Relaxed surfaces of MoW5 (Cmmm)

Miller indices refer to the conventional cell with roughly a = 4.5 Å, b = 13.4 Å, c = 3.2 Å. A slab's termination, or an adsorbate's site, needn't be the most stable one. Unless it was free, the lattice is the bulk crystal's, which may come from another functional.

A (010) slab (2 Mo and 10 W atoms), relaxed in r2SCAN+rVV10 with the first 4 atoms held:
12
Lattice="3.159 0 0 0 4.4679 0 0 0 25.9046" pbc="T T F"
W 0 0 11.834
W 1.579 2.234 11.838
W 1.579 0 14.067
Mo 0 2.234 14.067
Mo 0 0 7.434
W 1.579 2.234 7.467
W 1.579 0 9.588
W 0 2.234 9.602
W 0 0 16.304
W 1.579 2.234 16.304
W 1.579 0 18.462
W 0 2.234 18.454

A (100) slab (5 Mo and 25 W atoms), relaxed in r2SCAN+rVV10:
30
Lattice="3.159 0 0 0 13.3936 0 0 0 23.6758" pbc="T T F"
Mo 0 0 7.441
W 0 4.461 7.438
W 0 8.933 7.438
W 1.579 2.237 7.451
W 1.579 6.697 7.451
W 1.579 11.157 7.451
W 1.579 0 9.591
W 0 2.234 9.601
W 1.579 4.468 9.598
Mo 0 6.697 9.602
W 1.579 8.926 9.598
W 0 11.16 9.601
Mo 0 0 11.838
W 1.579 2.231 11.838
W 0 4.466 11.838
W 1.579 6.697 11.838
W 0 8.928 11.838
W 1.579 11.163 11.838
W 1.579 0 14.085
W 0 2.234 14.075
W 1.579 4.468 14.078
Mo 0 6.697 14.074
W 1.579 8.926 14.078
W 0 11.16 14.075
Mo 0 0 16.235
W 1.579 2.237 16.225
W 0 4.461 16.238
W 1.579 6.697 16.225
W 0 8.933 16.238
W 1.579 11.157 16.225

A (131) slab (5 Mo and 25 W atoms), relaxed in r2SCAN+rVV10:
30
Lattice="5.4718 0 0 -0.0004 7.7341 0 0 0 23.6769" pbc="T T F"
W 1.815 1.29 7.445
W 0.007 3.859 7.445
Mo 3.653 6.441 7.426
W 4.555 1.289 7.452
W 2.74 3.861 7.457
W 0.916 6.44 7.459
W 0.912 2.576 9.6
W 3.647 2.574 9.603
Mo 1.828 5.153 9.596
W 4.561 5.153 9.593
W 2.737 7.729 9.594
W 5.47 7.73 9.601
W 1.825 1.283 11.841
W 4.561 1.287 11.841
Mo 0 3.863 11.838
W 2.736 3.863 11.838
W 0.912 6.439 11.836
W 3.648 6.443 11.836
W 0.912 2.574 14.084
Mo 3.645 2.573 14.081
W 1.826 5.152 14.074
W 4.561 5.151 14.077
W 0.002 7.73 14.075
W 2.736 7.732 14.083
W 4.557 1.286 16.218
W 2.733 3.865 16.22
W 5.466 3.868 16.232
W 0.917 6.437 16.225
W 3.658 6.436 16.232
Mo 1.82 1.285 16.251

A (110) slab (8 Mo and 40 W atoms), relaxed in r2SCAN+rVV10:
48
Lattice="6.3179 0 0 0 7.0596 0 0 0 31.6932" pbc="T T F"
Mo 0 6.972 7.598
W 1.566 4.959 8.211
W 4.752 4.959 8.211
W 0 2.916 8.789
W 3.159 2.864 8.837
W 1.579 0.712 9.451
W 4.739 0.712 9.451
W 0 5.641 10.238
W 3.159 5.675 10.198
W 1.584 3.515 10.903
W 4.734 3.515 10.903
Mo 0 1.408 11.577
Mo 3.159 1.403 11.626
W 1.581 6.358 12.321
W 4.737 6.358 12.321
W 0 4.227 13.03
W 3.159 4.243 13.016
W 1.582 2.122 13.725
W 4.736 2.122 13.725
W 0 0.011 14.422
W 3.159 7.058 14.445
W 1.58 4.942 15.142
W 4.738 4.942 15.142
Mo 3.159 2.83 15.84
Mo 0 2.825 15.853
W 1.579 0.714 16.551
W 4.739 0.714 16.551
W 0 5.657 17.248
W 3.159 5.644 17.271
W 1.577 3.533 17.968
W 4.741 3.533 17.968
W 0 1.413 18.678
W 3.159 1.428 18.663
W 1.578 6.357 19.372
W 4.74 6.357 19.372
Mo 3.159 4.247 20.116
Mo 0 4.252 20.067
W 1.575 2.14 20.79
W 4.743 2.14 20.79
W 3.159 0.014 21.455
W 0 7.04 21.495
W 1.58 4.943 22.242
W 4.738 4.943 22.242
W 3.159 2.74 22.904
W 0 2.791 22.856
W 1.593 0.697 23.482
W 4.725 0.697 23.482
Mo 3.159 5.743 24.095

A (151) slab (12 Mo and 60 W atoms), relaxed in r2SCAN+rVV10:
72
Lattice="5.4718 0 0 -1.8251 18.5934 0 0 0 25.8881" pbc="T T F"
Mo 1.79 16.901 7.521
W -0.972 16.906 7.564
W 1.788 0.747 8.109
W 4.524 0.733 8.107
W 0.829 10.056 8.145
W 3.568 10.058 8.152
W 0 3.198 8.696
W 2.736 3.2 8.712
W -0.956 12.528 8.692
W 1.78 12.521 8.681
Mo 0.016 15.016 9.18
W 2.751 15.018 9.173
W 0.9 5.686 9.323
Mo 3.634 5.698 9.292
W 1.821 8.194 9.803
W 4.564 8.19 9.805
W 0.918 17.526 9.853
W 3.651 17.529 9.869
W 0 10.72 10.448
W 2.736 10.718 10.447
W 0.905 1.438 10.498
W 3.641 1.433 10.499
Mo 1.831 3.934 11.1
W 4.566 3.935 11.097
W 0.938 13.226 11.053
Mo 3.67 13.226 11.052
W 0.017 6.424 11.699
W 2.758 6.421 11.689
W -0.882 15.718 11.68
W 1.852 15.723 11.68
W 0.933 8.919 12.295
W 3.667 8.918 12.296
W 0.001 18.218 12.351
W 2.736 18.22 12.357
W -0.915 11.436 12.925
Mo 1.82 11.436 12.926
Mo 0.004 2.141 12.963
W 2.739 2.141 12.963
W -0.002 13.953 13.538
W 2.734 13.951 13.531
W 0.891 4.658 13.593
W 3.629 4.659 13.592
W 1.807 7.153 14.189
W 4.538 7.156 14.199
W 3.619 16.447 14.208
W 0.881 16.453 14.208
W 0.886 0.351 14.835
Mo 3.626 0.351 14.837
Mo -0.007 9.643 14.788
W 2.73 9.642 14.791
W 1.824 2.858 15.44
W 4.56 2.859 15.441
W 0.92 12.139 15.39
W 3.655 12.144 15.389
W -0.919 14.645 16.035
W 1.82 14.642 16.019
W 0.003 5.383 16.085
W 2.732 5.387 16.083
W 0.924 7.891 16.565
Mo 3.662 7.879 16.597
Mo -0.017 17.154 16.708
W 2.72 17.153 16.715
W 2.78 1.05 17.197
W 0.044 1.056 17.208
W -0.912 10.377 17.176
W 1.824 10.379 17.192
W 0.995 3.522 17.743
W 3.728 3.519 17.736
W 0.036 12.83 17.78
W 2.771 12.844 17.781
W 0.971 15.265 18.324
Mo 3.681 15.27 18.367

A (111) slab (10 Mo and 50 W atoms), relaxed in r2SCAN+rVV10:
60
Lattice="5.4718 0 0 1.8237 13.6397 0 0 0 27.4041" pbc="T T F"
Mo 5.521 13.084 7.548
W 2.804 13.072 7.6
W 1.869 10.697 8.319
W 4.61 10.712 8.319
W 3.7 3.84 8.361
W 0.976 3.852 8.371
W 2.751 1.45 9.042
W 5.489 1.455 9.054
W 3.641 8.297 9.118
W 6.378 8.291 9.125
W 2.72 5.866 9.837
Mo 5.463 5.864 9.834
Mo 3.641 12.649 9.93
W 6.371 12.653 9.923
W 1.796 3.413 10.735
W 4.528 3.414 10.728
W 2.739 10.223 10.756
W 5.476 10.223 10.759
W 0.897 0.972 11.587
W 3.632 0.973 11.587
W 1.798 7.783 11.585
W 4.533 7.782 11.581
W 0.898 5.361 12.397
Mo 3.638 5.36 12.401
Mo 1.821 12.174 12.47
W 4.555 12.172 12.479
W 2.731 2.922 13.282
W 5.467 2.917 13.281
W 3.657 9.736 13.289
W 6.395 9.741 13.288
W 1.831 0.488 14.123
W 4.566 0.484 14.122
W 2.726 7.304 14.116
W 5.464 7.309 14.115
Mo 1.829 4.871 14.934
W 4.566 4.873 14.926
W 2.751 11.684 15.007
Mo 5.483 11.685 15.003
W 0.929 2.434 15.817
W 3.665 2.433 15.817
W 1.851 9.262 15.82
W 4.589 9.263 15.823
W 3.645 6.822 16.645
W 6.382 6.822 16.648
W 1.853 13.632 16.669
W 4.593 13.631 16.676
W 2.75 4.392 17.481
Mo 5.48 4.396 17.475
Mo 3.659 11.181 17.57
W 6.402 11.18 17.567
W 5.48 8.748 18.286
W 2.743 8.754 18.279
W 1.808 1.95 18.35
W 4.546 1.955 18.362
W 2.673 13.194 19.033
W 5.421 13.205 19.043
W 1.78 6.348 19.085
W 4.511 6.333 19.085
W 0.845 3.973 19.804
Mo 3.6 3.961 19.856

A (101) slab (8 Mo and 40 W atoms), relaxed in r2SCAN+rVV10:
48
Lattice="5.4718 0 0 0 13.3936 0 0 0 23.7678" pbc="T T F"
W 1.753 2.243 7.542
W 4.48 2.228 7.549
Mo 1.75 6.697 7.523
W 1.753 11.15 7.542
W 4.48 11.166 7.549
W 4.467 6.697 7.567
W 2.713 0 8.64
Mo 5.445 0 8.637
W 2.721 4.466 8.64
W 5.453 4.461 8.647
W 2.721 8.928 8.64
W 5.453 8.932 8.647
W 0.944 2.232 9.944
W 0.952 6.697 9.936
Mo 3.678 6.697 9.943
W 0.944 11.161 9.944
W 3.677 2.231 9.951
W 3.677 11.163 9.951
Mo 1.828 0 11.219
W 4.571 0 11.21
W 1.834 4.464 11.214
W 4.571 4.468 11.213
W 1.834 8.929 11.214
W 4.571 8.925 11.213
Mo 5.467 6.697 12.548
W 2.724 2.229 12.555
W 5.461 2.232 12.554
W 2.724 6.697 12.558
W 2.724 11.165 12.555
W 5.461 11.161 12.554
W 0.872 0 13.832
Mo 3.617 0 13.825
W 0.879 4.465 13.824
W 3.618 4.466 13.817
W 0.879 8.929 13.824
W 3.618 8.927 13.817
W 1.843 2.236 15.121
W 4.574 2.231 15.128
Mo 1.85 6.697 15.131
W 4.582 6.697 15.128
W 1.843 11.158 15.121
W 4.574 11.162 15.128
Mo 0.073 0 16.245
W 2.828 0 16.201
W 0.07 4.453 16.226
W 2.815 4.469 16.219
W 0.07 8.94 16.226
W 2.815 8.925 16.219
